Relaxed structures from a DFT study of CHOH adsorbed on Ni-terminated δ-Ni2Si(100) (axes b < a < c)

They can include metastable forms and reference structures, such as a clean host or a free molecule. Learned potentials proposed many of the starting structures, and made any amorphous part.

A slab (CH2Ni48OSi24), relaxed in rev-vdW-DF2 with the first 32 atoms held:
76
Lattice="10.2355 0 0 -0.551 10.2207 0 0 0 22.5" pbc="T T F"
Ni 0.311 1.679 6
Ni 7.85 4.234 6
Ni 5.154 6.789 6
Ni 2.457 9.344 6
Ni 4.737 0.949 6.646
Ni 2.041 3.504 6.646
Ni 9.58 6.059 6.646
Ni 6.883 8.614 6.646
Si 9.008 0.055 6.872
Si 6.311 2.61 6.872
Si 3.615 5.165 6.872
Si 0.918 7.72 6.872
Si 2.542 1.332 7.232
Si -0.155 3.887 7.232
Si 7.384 6.443 7.232
Si 4.687 8.998 7.232
Ni 8.507 2.226 7.459
Ni 5.81 4.782 7.459
Ni 3.114 7.337 7.459
Ni 0.417 9.892 7.459
Ni 6.777 0.401 8.104
Ni 4.081 2.956 8.104
Ni 1.384 5.511 8.104
Ni 8.923 8.067 8.104
Ni 0.762 2.154 8.508
Ni 8.3 4.709 8.508
Ni 5.604 7.264 8.508
Ni 2.907 9.819 8.508
Ni 9.268 0.329 9.154
Ni 6.571 2.884 9.154
Ni 3.874 5.439 9.154
Ni 1.178 7.994 9.154
Si 7.143 8.892 9.349
Si 5 1.225 9.353
Si 2.294 3.78 9.362
Si 9.843 6.325 9.363
Si 8.733 2.467 9.78
Si 6.039 5.018 9.791
Si 3.341 7.579 9.791
Si 0.644 10.132 9.787
Ni 2.781 1.579 9.927
Ni 7.619 6.695 9.921
Ni 4.923 9.248 9.924
Ni 0.075 4.127 9.976
Ni 4.48 3.405 10.54
Ni 1.803 5.953 10.533
Ni 9.353 8.489 10.539
Ni 7.211 0.86 10.555
Ni 0.345 1.727 11.007
Ni 7.899 4.271 11.013
Ni 5.191 6.819 11.042
Ni 2.485 9.387 11.046
Ni 4.708 0.921 11.583
Ni 2.018 3.482 11.604
Ni 9.56 6.031 11.604
Ni 6.849 8.574 11.576
Ni 5.799 4.738 12.207
Ni 3.09 7.314 12.209
Ni 0.373 9.885 12.212
Si 8.367 10.191 12.238
Si 2.513 1.323 12.263
Ni 8.465 2.187 12.278
Si 6.242 2.521 12.285
Si -0.134 3.903 12.35
Si 3.571 5.097 12.288
Si 7.377 6.407 12.257
Si 0.852 7.679 12.287
Si 4.666 8.978 12.255
Ni 6.726 0.339 12.923
Ni 4.054 2.914 12.905
Ni 1.398 5.53 12.901
Ni 8.877 8.037 12.9
C 9.312 3.053 13.886
H 0.356 1.653 14.206
H 8.617 3.68 14.464
O 9.978 2.223 14.729

A slab (CH2Ni48OSi24), relaxed in rev-vdW-DF2 with the first 32 atoms held:
76
Lattice="10.2355 0 0 -0.551 10.2207 0 0 0 22.5" pbc="T T F"
Ni 0.311 1.679 6
Ni 7.85 4.234 6
Ni 5.154 6.789 6
Ni 2.457 9.344 6
Ni 4.737 0.949 6.646
Ni 2.041 3.504 6.646
Ni 9.58 6.059 6.646
Ni 6.883 8.614 6.646
Si 9.008 0.055 6.872
Si 6.311 2.61 6.872
Si 3.615 5.165 6.872
Si 0.918 7.72 6.872
Si 2.542 1.332 7.232
Si -0.155 3.887 7.232
Si 7.384 6.443 7.232
Si 4.687 8.998 7.232
Ni 8.507 2.226 7.459
Ni 5.81 4.782 7.459
Ni 3.114 7.337 7.459
Ni 0.417 9.892 7.459
Ni 6.777 0.401 8.104
Ni 4.081 2.956 8.104
Ni 1.384 5.511 8.104
Ni 8.923 8.067 8.104
Ni 0.762 2.154 8.508
Ni 8.3 4.709 8.508
Ni 5.604 7.264 8.508
Ni 2.907 9.819 8.508
Ni 9.268 0.329 9.154
Ni 6.571 2.884 9.154
Ni 3.874 5.439 9.154
Ni 1.178 7.994 9.154
Si 4.991 1.227 9.332
Si 2.297 3.779 9.343
Si 9.84 6.33 9.345
Si 7.146 8.884 9.323
Si 8.724 2.457 9.803
Si 6.037 5.019 9.788
Si 3.338 7.574 9.79
Si 0.645 10.129 9.788
Ni 2.767 1.58 9.931
Ni 0.075 4.131 9.925
Ni 7.618 6.686 9.924
Ni 4.921 9.246 9.912
Ni 4.486 3.408 10.525
Ni 1.801 5.956 10.541
Ni 9.35 8.497 10.532
Ni 7.177 0.828 10.571
Ni 0.338 1.71 11.047
Ni 7.882 4.266 11.046
Ni 2.5 9.388 11.048
Ni 5.192 6.821 11.052
Ni 6.865 8.602 11.542
Ni 4.715 0.929 11.551
Ni 2.006 3.48 11.568
Ni 9.55 6.027 11.575
Ni 8.47 2.193 12.239
Ni 5.775 4.741 12.226
Si 7.355 6.424 12.248
Ni 3.086 7.316 12.225
Si 4.686 8.977 12.225
Ni 0.394 9.852 12.216
Si 8.396 10.205 12.235
Si 2.521 1.313 12.268
Si 6.235 2.523 12.268
Si -0.182 3.86 12.258
Si 3.538 5.099 12.266
Si 0.845 7.634 12.284
Ni 4.029 2.914 12.872
Ni 1.34 5.462 12.9
Ni 8.876 8.026 12.883
Ni 6.75 0.349 12.994
H 4.659 1.304 14.585
C 6.303 0.38 14.747
O 5.225 0.883 15.299
H 6.368 10.146 15.546

A slab (CH2Ni48OSi24), relaxed in rev-vdW-DF2 with the first 32 atoms held:
76
Lattice="10.2355 0 0 -0.551 10.2207 0 0 0 22.5" pbc="T T F"
Ni 0.311 1.679 6
Ni 7.85 4.234 6
Ni 5.154 6.789 6
Ni 2.457 9.344 6
Ni 4.737 0.949 6.646
Ni 2.041 3.504 6.646
Ni 9.58 6.059 6.646
Ni 6.883 8.614 6.646
Si 9.008 0.055 6.872
Si 6.311 2.61 6.872
Si 3.615 5.165 6.872
Si 0.918 7.72 6.872
Si 2.542 1.332 7.232
Si -0.155 3.887 7.232
Si 7.384 6.443 7.232
Si 4.687 8.998 7.232
Ni 8.507 2.226 7.459
Ni 5.81 4.782 7.459
Ni 3.114 7.337 7.459
Ni 0.417 9.892 7.459
Ni 6.777 0.401 8.104
Ni 4.081 2.956 8.104
Ni 1.384 5.511 8.104
Ni 8.923 8.067 8.104
Ni 0.762 2.154 8.508
Ni 8.3 4.709 8.508
Ni 5.604 7.264 8.508
Ni 2.907 9.819 8.508
Ni 9.268 0.329 9.154
Ni 6.571 2.884 9.154
Ni 3.874 5.439 9.154
Ni 1.178 7.994 9.154
Si 4.989 1.219 9.336
Si 7.142 8.881 9.345
Si 2.291 3.784 9.358
Si 9.845 6.325 9.361
Si 8.757 2.487 9.729
Si 6.044 5.034 9.785
Si 3.347 7.581 9.789
Si 0.652 10.139 9.788
Ni 2.769 1.583 9.941
Ni 7.623 6.687 9.945
Ni 4.935 9.255 9.927
Ni 0.082 4.136 9.964
Ni 7.248 0.891 10.543
Ni 4.467 3.429 10.516
Ni 1.81 5.961 10.546
Ni 9.369 8.481 10.524
Ni 5.201 6.849 11.042
Ni 2.515 9.39 11.036
Ni 0.251 1.71 11.083
Ni 7.884 4.182 11.066
Ni 4.74 0.908 11.573
Ni 2.006 3.457 11.594
Ni 9.534 6.012 11.595
Ni 6.846 8.621 11.587
Si 6.241 2.586 11.996
Si 8.437 10.207 12.053
Ni 5.771 4.781 12.211
Ni 3.096 7.315 12.221
Ni 0.425 9.848 12.204
Si 2.538 1.309 12.277
Si -0.192 3.842 12.308
Si 3.53 5.086 12.298
Si 7.36 6.431 12.28
Si 0.847 7.624 12.279
Si 4.69 9.002 12.281
Ni 8.449 2.175 12.55
Ni 4.083 2.908 12.869
Ni 1.339 5.46 12.903
Ni 8.881 8.051 12.871
Ni 6.826 0.463 12.979
C 7.862 1.534 14.281
H 6.55 2.892 14.635
H 8.585 0.955 14.88
O 7.184 2.327 15.139

A slab (CH2Ni48OSi24), relaxed in rev-vdW-DF2 with the first 32 atoms held:
76
Lattice="10.2355 0 0 -0.551 10.2207 0 0 0 22.5" pbc="T T F"
Ni 0.311 1.679 6
Ni 7.85 4.234 6
Ni 5.154 6.789 6
Ni 2.457 9.344 6
Ni 4.737 0.949 6.646
Ni 2.041 3.504 6.646
Ni 9.58 6.059 6.646
Ni 6.883 8.614 6.646
Si 9.008 0.055 6.872
Si 6.311 2.61 6.872
Si 3.615 5.165 6.872
Si 0.918 7.72 6.872
Si 2.542 1.332 7.232
Si -0.155 3.887 7.232
Si 7.384 6.443 7.232
Si 4.687 8.998 7.232
Ni 8.507 2.226 7.459
Ni 5.81 4.782 7.459
Ni 3.114 7.337 7.459
Ni 0.417 9.892 7.459
Ni 6.777 0.401 8.104
Ni 4.081 2.956 8.104
Ni 1.384 5.511 8.104
Ni 8.923 8.067 8.104
Ni 0.762 2.154 8.508
Ni 8.3 4.709 8.508
Ni 5.604 7.264 8.508
Ni 2.907 9.819 8.508
Ni 9.268 0.329 9.154
Ni 6.571 2.884 9.154
Ni 3.874 5.439 9.154
Ni 1.178 7.994 9.154
Si 7.128 8.876 9.225
Si 4.991 1.23 9.377
Si 2.302 3.782 9.354
Si 9.847 6.325 9.371
Si 8.733 2.478 9.773
Si 6.035 5.013 9.797
Si 3.326 7.574 9.801
Si 0.658 10.129 9.783
Ni 2.78 1.588 9.936
Ni 0.082 4.137 9.94
Ni 7.618 6.685 9.904
Ni 4.909 9.246 9.896
Ni 4.504 3.392 10.548
Ni 1.794 5.95 10.544
Ni 9.385 8.459 10.55
Ni 7.147 0.883 10.57
Ni 0.381 1.744 11.029
Ni 7.909 4.285 11.037
Ni 2.511 9.419 11.034
Ni 5.146 6.793 11.091
Ni 6.843 8.589 11.4
Ni 4.762 0.897 11.638
Ni 2.038 3.506 11.587
Ni 9.529 6.087 11.627
Si 9.034 0.061 11.8
Ni 8.493 2.22 12.214
Ni 5.805 4.71 12.236
Si 7.336 6.423 12.209
Ni 3.016 7.342 12.233
Si 4.68 8.944 12.219
Ni 0.422 9.872 12.239
Si 2.551 1.332 12.269
Si 6.254 2.477 12.341
Si -0.162 3.896 12.266
Si 3.568 5.13 12.288
Si 0.75 7.656 12.418
Ni 4.052 2.933 12.912
Ni 1.353 5.484 12.915
Ni 6.939 0.148 12.98
Ni 8.654 8.211 12.958
C 7.378 8.931 14.157
H 8.852 0.374 14.558
H 6.584 8.355 14.657
O 7.49 10.124 14.864

A slab (CH2Ni48OSi24), relaxed in rev-vdW-DF2 with the first 32 atoms held:
76
Lattice="10.2355 0 0 -0.551 10.2207 0 0 0 22.5" pbc="T T F"
Ni 0.311 1.679 6
Ni 7.85 4.234 6
Ni 5.154 6.789 6
Ni 2.457 9.344 6
Ni 4.737 0.949 6.646
Ni 2.041 3.504 6.646
Ni 9.58 6.059 6.646
Ni 6.883 8.614 6.646
Si 9.008 0.055 6.872
Si 6.311 2.61 6.872
Si 3.615 5.165 6.872
Si 0.918 7.72 6.872
Si 2.542 1.332 7.232
Si -0.155 3.887 7.232
Si 7.384 6.443 7.232
Si 4.687 8.998 7.232
Ni 8.507 2.226 7.459
Ni 5.81 4.782 7.459
Ni 3.114 7.337 7.459
Ni 0.417 9.892 7.459
Ni 6.777 0.401 8.104
Ni 4.081 2.956 8.104
Ni 1.384 5.511 8.104
Ni 8.923 8.067 8.104
Ni 0.762 2.154 8.508
Ni 8.3 4.709 8.508
Ni 5.604 7.264 8.508
Ni 2.907 9.819 8.508
Ni 9.268 0.329 9.154
Ni 6.571 2.884 9.154
Ni 3.874 5.439 9.154
Ni 1.178 7.994 9.154
Si 4.998 1.22 9.343
Si 2.305 3.772 9.332
Si 9.835 6.336 9.323
Si 7.14 8.889 9.346
Si 8.732 2.464 9.79
Si 6.036 5.021 9.787
Si 3.333 7.567 9.802
Si 0.641 10.133 9.788
Ni 2.778 1.571 9.931
Ni 0.08 4.134 9.913
Ni 7.615 6.69 9.924
Ni 4.918 9.241 9.925
Ni 7.199 0.842 10.541
Ni 4.511 3.387 10.525
Ni 9.33 8.516 10.533
Ni 1.789 5.934 10.571
Ni 0.353 1.725 11.047
Ni 5.184 6.822 11.046
Ni 2.487 9.374 11.047
Ni 7.882 4.276 11.051
Ni 9.57 6.041 11.543
Ni 4.716 0.914 11.569
Ni 2.023 3.482 11.552
Ni 6.853 8.584 11.575
Ni 8.488 2.199 12.224
Si -0.173 3.886 12.229
Ni 5.773 4.745 12.226
Si 7.369 6.413 12.248
Ni 3.084 7.3 12.237
Si 0.852 7.657 12.234
Ni 0.379 9.868 12.216
Si 2.524 1.312 12.268
Si 6.25 2.53 12.266
Si 3.534 5.086 12.261
Si 4.663 8.97 12.258
Si 8.376 10.199 12.284
Ni 6.731 0.355 12.9
Ni 4.042 2.905 12.871
Ni 8.886 8.019 12.883
Ni 1.338 5.486 12.994
H 2.433 3.475 14.597
C 1.419 5.066 14.752
O 1.992 4.027 15.31
H 0.945 5.668 15.551
